Relaxed structures: amorphous Si oxynitride with 77% N

A learned potential made each cell by melting and quenching, and DFT then relaxed it at 0 K.

A cell of the glass, with its volume free (N44O14Si40), relaxed in r2SCAN+rVV10:
98
Lattice="10.2517 0 0 0 10.2517 0 0 0 10.2517" pbc="T T T"
N 9.459 0.063 0.123
N 0.169 2.291 0.103
Si 7.136 1.902 0.182
Si 1.137 3.638 0.262
Si 9.022 8.703 0.312
N 4.454 4.015 0.461
Si 8.511 4.552 0.509
N 10.225 4.835 0.491
N 6.335 6.439 0.793
N 3.681 6.701 0.781
N 5.918 9.322 1.14
Si 4.844 0.397 1.156
Si 9.724 1.284 1.318
Si 4.96 5.469 1.286
N 5.843 1.84 1.479
Si 2.053 0.31 1.667
N 8.16 1.688 1.653
O 1.951 3.712 1.668
N 3.494 1.232 1.762
Si 6.671 7.876 1.792
N 8.453 8.252 1.939
Si 4.474 2.909 2.005
O 8.088 4.757 2.008
Si 2.757 7.325 2.112
O 1.529 6.268 2.367
N 0.682 1.051 2.518
N 2.301 9.013 2.468
N 5.068 4.476 2.751
Si 1.419 4.733 2.84
Si 7.034 1.693 2.937
N 6.082 7.598 3.342
O 3.617 7.039 3.473
Si 9.062 8.583 3.517
Si 8.438 4.408 3.556
N 10.153 4.433 3.684
N 4.563 2.279 3.933
N 7.325 3.085 3.865
N 9.08 0.012 4.081
N 6.559 0.443 4.058
N 2.306 4.021 4.139
O 0.215 8.004 4.05
Si 0.217 0.941 4.205
Si 6.044 4.246 4.231
Si 4.729 7.848 4.341
Si 2.493 9.211 4.279
N 7.397 5.387 4.515
N 4.163 9.508 4.532
Si 6.901 6.968 4.731
Si 5.028 0.774 4.751
Si 3.693 3.406 4.922
N 8.051 8.186 4.869
Si 0.842 3.691 4.954
Si 7.713 9.858 5.034
N 1.491 0.163 5.051
N 10.139 2.296 5.281
O 2.242 7.899 5.294
N 4.96 4.378 5.632
Si 0.643 7.762 5.633
N 5.441 7.043 5.726
O 10.129 6.384 5.977
O 3.002 2.471 6.08
O 1.276 4.296 6.402
N 5.292 1.12 6.501
O 7.534 10.017 6.632
Si 1.3 0.106 6.798
Si 9.455 2.41 6.903
Si 5.192 5.67 6.855
O 7.82 2.208 7.091
Si 0.229 5.262 7.108
N 0.629 8.753 7.11
Si 3.851 1.7 7.216
Si 6.772 0.987 7.403
N 9.281 4.086 7.467
N 2.81 0.388 7.61
N 0.202 1.191 7.699
N 6.636 5.577 7.856
N 4.028 5.6 8.286
O 4.301 2.751 8.363
Si 7.847 4.496 8.359
N 0.817 6.162 8.376
Si 1.08 7.855 8.543
N 5.414 7.888 8.913
N 2.712 8.196 8.887
N 6.737 0.74 9.137
Si 2.985 9.861 9.107
Si 3.759 4.081 9.157
O 2.139 3.798 9.273
Si 6.838 6.818 9.311
Si 3.943 7.08 9.291
Si 0.369 0.896 9.411
N 8.388 5.797 9.51
N 7.687 8.348 9.567
Si 6.212 9.277 9.623
Si 10.071 6.18 9.749
O 4.419 0.02 9.782
N 7.641 3.414 9.778
N 0.137 7.814 10.049
N 1.796 0.204 10.146

A cell of the glass, with its volume free (N44O14Si40), relaxed in r2SCAN+rVV10:
98
Lattice="10.3748 0 0 0 10.3748 0 0 0 10.3748" pbc="T T T"
N 10.33 3.385 0.262
N 2.677 5.098 0.256
O 5.113 0.892 0.431
Si 8.562 3.646 0.372
N 7.634 2.148 0.523
Si 5.318 7.029 0.62
Si 4.744 9.715 0.561
Si 2.028 0.415 0.785
O 10.224 8.259 0.788
Si 9.439 9.664 0.787
N 0.266 0.492 0.886
N 7.04 7.103 0.873
Si 4.273 2.194 0.994
N 3.05 9.415 0.999
O 9.406 6.008 1.71
N 7.727 4.248 1.786
Si 2.867 5.785 1.813
N 2.906 1.537 1.873
Si 7.792 5.973 1.908
N 4.117 6.992 1.882
Si 6.919 2.738 2.017
O 1.517 6.619 2.023
Si 0.05 7.203 1.955
O 5.357 9.258 2.043
O 8.542 9.766 2.117
N 5.2 3.059 2.209
Si 3.855 8.698 2.462
N 2.929 4.606 3.082
N 7.536 1.744 3.355
O 10.164 7.899 3.389
Si 8.111 0.077 3.453
Si 3.025 0.944 3.519
N 7.333 6.457 3.453
Si 4.256 3.587 3.648
N 3.554 9.699 3.827
O 1.521 0.911 4.091
O 7.25 9.315 4.186
O 9.389 0.324 4.397
Si 6.785 7.785 4.408
N 3.912 2.079 4.487
Si 8.339 2.594 4.601
N 10.04 2.822 4.691
Si 2.753 5.313 4.663
Si 0.391 7.232 4.736
O 5.204 7.95 4.687
Si 8.12 5.729 4.803
N 2.111 6.881 4.78
N 9.856 5.704 4.901
Si 0.248 1.2 4.954
N 7.602 4.089 5.043
N 4.42 4.813 5.019
Si 4.4 9.25 5.345
Si 0.1 4.241 5.588
N 1.793 4.386 5.819
N 7.512 7.015 5.771
N 5.489 0.208 5.942
N 0.522 8.476 5.899
Si 4.502 1.618 6.071
N 7.958 1.901 6.335
Si 2.163 7.856 6.299
O 5.509 2.934 6.393
N 0.178 0.882 6.646
Si 7.14 3.458 6.583
Si 4.962 4.595 6.622
N 3.403 8.865 6.58
Si 6.988 0.299 6.945
N 8.297 9.404 6.954
Si 10.133 9.54 7.068
N 9.661 3.858 7.171
Si 8.039 7.7 7.201
O 3.413 1.813 7.282
Si 9.49 2.053 7.346
N 6.494 4.807 7.419
Si 2.189 4.956 7.407
N 1.8 6.634 7.532
O 9.372 6.583 7.529
N 3.853 4.893 7.809
N 6.568 0.95 8.395
Si 9.406 5.103 8.396
Si 0.5 7.23 8.453
N 0.213 8.845 8.534
N 1.742 3.724 8.551
N 7.205 7.262 8.595
Si 2.848 2.35 8.725
N 9.288 1.566 8.945
Si 6.736 5.616 8.942
N 8.115 4.683 9.424
N 0.223 5.803 9.427
Si 7.705 0.977 9.58
N 1.883 1.309 9.649
Si 3.998 4.654 9.575
N 4.072 2.961 9.822
Si 1.154 4.504 10.009
N 5.343 5.597 9.986
Si 7.096 8.321 9.954
N 5.36 8.497 9.977
Si 0.231 1.734 10.055
N 8.097 9.705 10.068

A cell of the glass, with its volume free (N44O14Si40), relaxed in r2SCAN+rVV10:
98
Lattice="10.2854 0 0 0 10.2854 0 0 0 10.2854" pbc="T T T"
N 0.624 0.167 0.409
N 1.537 6.652 0.655
Si 2.932 7.607 0.689
O 5.671 8.436 0.722
Si 9.345 9.735 0.732
O 8.024 2.997 0.882
Si 4.578 9.705 0.936
N 5.867 4.905 1.328
Si 5.927 6.699 1.436
N 2.982 9.144 1.418
N 2.649 1.727 1.542
Si 1.845 0.194 1.591
Si 4.361 2.031 1.569
N 2.93 4.245 1.712
O 4.117 6.733 1.693
N 9.638 8.352 1.651
O 8.359 0.224 1.805
Si 0.178 6.849 1.784
N 5.113 0.584 1.991
Si 8.964 3.734 2.045
N 9.425 5.472 2.039
Si 1.829 3.051 2.315
N 0.075 2.81 2.413
Si 3.642 5.412 2.73
O 5.222 2.711 2.805
Si 6.052 4.107 2.843
N 6.895 6.875 2.85
N 0.938 0.141 3.08
N 7.707 4.104 3.239
Si 8.185 5.771 3.205
Si 0.053 8.945 3.217
N 0.799 7.449 3.308
Si 7.879 10.09 3.325
N 6.336 9.328 3.455
Si 5.674 0.624 3.699
Si 0.524 1.705 3.776
N 4.917 5 3.752
O 2.644 5.915 3.834
O 1.935 2.627 3.91
N 7.336 1.215 4.164
Si 6.365 7.848 4.236
N 9.078 9.317 4.283
O 8.66 6.285 4.626
Si 1.614 6.872 4.659
O 4.617 0.737 4.9
N 5.059 7.276 5.196
N 10.005 1.711 5.289
Si 4.756 5.58 5.361
N 0.701 5.613 5.511
Si 8.262 1.464 5.63
N 7.246 8.084 5.725
N 2.103 7.996 5.759
Si 8.702 8.914 5.945
O 2.313 1.075 5.978
O 5.991 4.721 6.036
Si 9.449 6.177 6.026
Si 3.895 0.851 6.377
N 3.46 5.251 6.447
Si 1.011 1.85 6.508
O 7.596 2.689 6.461
Si 1.788 4.97 6.632
N 9.767 7.778 6.713
Si 5.889 7.902 6.704
N 8.29 0.12 6.76
Si 7.148 4.153 6.923
N 1.205 3.465 7.09
N 8.482 5.213 7.052
Si 1.207 7.905 7.128
O 3.933 9.598 7.105
N 4.533 1.919 7.467
N 5.232 6.794 7.781
Si 3.684 6.079 8.004
N 1.808 6.216 8.045
N 0.706 1.35 8.149
N 6.432 8.881 8.214
N 1.548 9.083 8.377
Si 7.596 10.17 8.362
Si 0.636 2.983 8.649
Si 3.285 9.34 8.592
Si 8.763 4.903 8.705
N 6.975 4.152 8.849
N 9.269 3.245 8.913
Si 5.04 1.533 8.975
Si 0.41 10.223 9.012
N 6.848 1.307 9.14
Si 5.563 7.778 9.201
N 8.994 9.795 9.326
N 4.082 5.064 9.364
N 3.724 7.809 9.402
N 9.662 5.981 9.509
Si 7.815 2.667 9.575
Si 0.999 5.724 9.561
N 4.214 0.119 9.659
N 1.537 3.967 9.754
Si 5.689 4.739 9.921
O 6.302 6.5 10.044
Si 3.188 3.915 10.247
N 4.622 2.784 10.271
